Crystal record: Ca8As4BrClI2 (P2/m)

This crystal was modelled from Ca4N2BrI (R-3m; itself a constructed crystal) by replacing N by As, then replacing 50% of the Br by Cl in an ordered pattern.

VASP relaxed the cell in HSE06, with PBE PAW potentials (Cl, Ca_sv, As, Br, I_GW), a 450 eV cutoff, Gaussian smearing of 0.02 eV, 25% exact exchange screened at 0.2 1/Å, and energies, forces and stresses corrected to twice the k-points along each axis by r2SCAN's change. A copy was also relaxed with r2SCAN (VASP).

Computing times, on virtual CPUs of a shared AMD EPYC server
Method | k-points | One run
HSE06 (VASP) | 4×2×1 | 9.5 min on 16 CPUs
r2SCAN (VASP) | 6×3×2 | 4.2 min on 6 CPUs
PBE0-1/3 (VASP) | 3×2×1 | 3.8 min on 8 CPUs
One run is the wall time to compute the 16-atom cell from scratch, at fixed geometry with those k-points, plus any analysis of its bands, orbitals and charges, which differs between methods. Semilocal runs correct the energies, forces and stresses of HSE06 (VASP) for a coarse k-mesh, and a single run's time leaves them out.

Spin-orbit coupling is left out of the properties listed below, though the crystal holds I. The formation energy's elemental references include the Br2 molecule and the I2 molecule. The HSE06 k-mesh is coarse, which can put its gap about 0.05 eV off.

The crystal is monoclinic (P2/m). Its primitive cell in extended XYZ format, in Å:
16
Lattice="-2.1765 -3.7697 0 -6.5292 3.7696 -0.0005 2.1756 -1.2561 -14.4205" pbc="T T T"
As -4.355 2.514 -3.749
As -2.174 -1.258 -3.773
As 0.002 -0.001 -10.672
As -4.356 0.002 -10.648
Ca -4.373 2.525 -9.193
Ca -2.158 -1.267 -9.216
Ca 0.019 -0.011 -5.228
Ca -4.372 0.011 -5.205
Ca 0.007 -2.517 -12.117
Ca -2.185 1.262 -12.105
Ca -6.537 1.261 -2.304
Ca -2.169 1.252 -2.316
Cl 0 -2.513 -7.21
Br -2.177 1.257 -7.21
I 0 0 0
I -4.353 0 0

At 0 K, the machine-learned potential PET-OMat-S finds no imaginary vibration in a supercell of 32 atoms.

Property | Method and value
Band gap (eV) | HSE06 gives 2.29, r2SCAN gives 1.82
Formation energy (eV/atom) | HSE06 gives −1.665, r2SCAN gives −1.790
Volume per atom (Å³) | HSE06 gives 29.58, r2SCAN gives 29.35

In HSE06 the gap is direct in this ordered cell; the valence edge is mainly As p and Ca d; the conduction edge is mainly Ca d. PBE0-1/3 typically makes a semiconductor's gap 1.1 eV too wide. The hybrid PBE0-1/3 in the program VASP disagrees on the band gap, giving 3.45 eV.